Relaxed surfaces of Sc4AsSe3 (I4/mmm)

Miller indices refer to the conventional cell with roughly a = 5.5 Å, c = 11.0 Å. A slab's termination, or an adsorbate's site, needn't be the most stable one. Unless it was free, the lattice is the bulk crystal's, which may come from another functional.

A (001) slab with Sc2Se2 beyond the crystal's formula (As2Sc10Se8), relaxed in r2SCAN:
20
Lattice="5.4591 0 0 0 5.4591 0 0 0 26.0932" pbc="T T F"
Se 2.73 0 7.33
Se 0 2.73 7.33
Sc 0 0 7.802
Sc 2.73 2.73 7.76
Sc 2.73 0 10.153
Sc 0 2.73 10.153
As 2.73 2.73 10.32
Se 0 0 10.418
Sc 2.73 2.73 12.922
Se 2.73 0 13.047
Se 0 2.73 13.047
Sc 0 0 13.171
Se 2.73 2.73 15.675
As 0 0 15.773
Sc 2.73 0 15.94
Sc 0 2.73 15.94
Sc 0 0 18.333
Sc 2.73 2.73 18.291
Se 2.73 0 18.763
Se 0 2.73 18.763

A (001) slab with Sc2Se4 beyond the crystal's formula (As4Sc18Se16), relaxed in r2SCAN:
38
Lattice="7.7203 0 0 0 7.7203 0 0 0 26.0932" pbc="T T F"
Se 1.885 1.887 7.477
Se 5.836 1.887 7.477
Se 1.885 5.833 7.477
Se 5.836 5.833 7.477
Sc 0 0 7.77
Sc 3.86 0 7.754
Sc 0 3.86 7.77
Sc 1.956 1.958 10.237
Sc 5.765 1.958 10.237
Sc 1.956 5.762 10.237
Sc 5.765 5.762 10.237
As 3.86 0 10.306
As 0 3.86 10.332
Se 3.86 3.86 10.326
Se 0 0 10.396
Sc 3.86 0 12.906
Se 1.93 1.927 13.047
Se 5.79 1.927 13.047
Sc 0 3.86 12.965
Se 1.93 5.793 13.047
Se 5.79 5.793 13.047
Sc 3.86 3.86 13.128
Sc 0 0 13.187
Se 3.86 0 15.697
As 0 0 15.787
Se 0 3.86 15.767
As 3.86 3.86 15.761
Sc 1.904 1.958 15.856
Sc 5.816 1.958 15.856
Sc 1.904 5.762 15.856
Sc 5.816 5.762 15.856
Sc 0 0 18.34
Sc 3.86 0 18.323
Sc 3.86 3.86 18.323
Se 1.975 1.887 18.616
Se 5.745 1.887 18.616
Se 1.975 5.833 18.616
Se 5.745 5.833 18.616

A (001) slab with Sc12Se10 beyond the crystal's formula (As2Sc20Se16), relaxed in r2SCAN:
38
Lattice="7.7203 0 0 0 7.7203 0 0 0 26.0932" pbc="T T F"
Se 1.916 1.946 7.463
Se 5.804 1.946 7.463
Se 1.916 5.775 7.463
Se 5.804 5.775 7.463
Sc 3.86 0 7.831
Sc 0 0 7.935
Sc 3.86 3.86 7.897
Sc 0 3.86 8.303
Sc 1.93 1.91 10.266
Sc 5.79 1.91 10.266
Sc 1.93 5.81 10.266
Sc 5.79 5.81 10.266
As 3.86 0 10.376
Se 0 0 10.504
Se 3.86 3.86 10.451
Sc 3.86 0 12.998
Se 1.912 1.93 13.047
Se 5.809 1.93 13.047
Sc 0 3.86 12.961
Se 1.912 5.79 13.047
Se 5.809 5.79 13.047
Sc 0 0 13.132
Sc 3.86 3.86 13.095
Se 3.86 0 15.643
Se 0 3.86 15.589
As 3.86 3.86 15.717
Sc 1.93 1.95 15.827
Sc 5.79 1.95 15.827
Sc 1.93 5.771 15.827
Sc 5.79 5.771 15.827
Sc 0 0 17.79
Sc 3.86 0 18.196
Sc 0 3.86 18.158
Sc 3.86 3.86 18.262
Se 1.916 1.915 18.63
Se 5.804 1.915 18.63
Se 1.916 5.806 18.63
Se 5.804 5.806 18.63

A (001) slab with Sc4Se2 beyond the crystal's formula (As4Sc20Se14), relaxed in r2SCAN:
38
Lattice="7.7203 0 0 0 7.7203 0 0 0 26.0932" pbc="T T F"
Se 1.937 1.937 7.444
Se 5.784 1.937 7.444
Se 1.937 5.784 7.444
Se 5.784 5.784 7.444
Sc 0 0 7.824
Sc 3.86 0 7.878
Sc 0 3.86 7.856
Sc 3.86 3.86 8.216
Sc 1.953 1.941 10.264
Sc 5.767 1.941 10.264
Sc 1.953 5.779 10.264
Sc 5.767 5.779 10.264
Se 0 0 10.406
As 3.86 0 10.424
As 0 3.86 10.386
Sc 3.86 0 12.999
Se 1.946 1.93 13.047
Se 5.775 1.93 13.047
Sc 0 3.86 12.97
Se 1.946 5.79 13.047
Se 5.775 5.79 13.047
Sc 0 0 13.123
Sc 3.86 3.86 13.095
As 0 0 15.707
Se 0 3.86 15.687
As 3.86 3.86 15.669
Sc 1.953 1.919 15.829
Sc 5.767 1.919 15.829
Sc 1.953 5.802 15.829
Sc 5.767 5.802 15.829
Sc 3.86 0 17.877
Sc 0 0 18.237
Sc 3.86 3.86 18.215
Sc 0 3.86 18.269
Se 1.937 1.924 18.65
Se 5.784 1.924 18.65
Se 1.937 5.797 18.65
Se 5.784 5.797 18.65
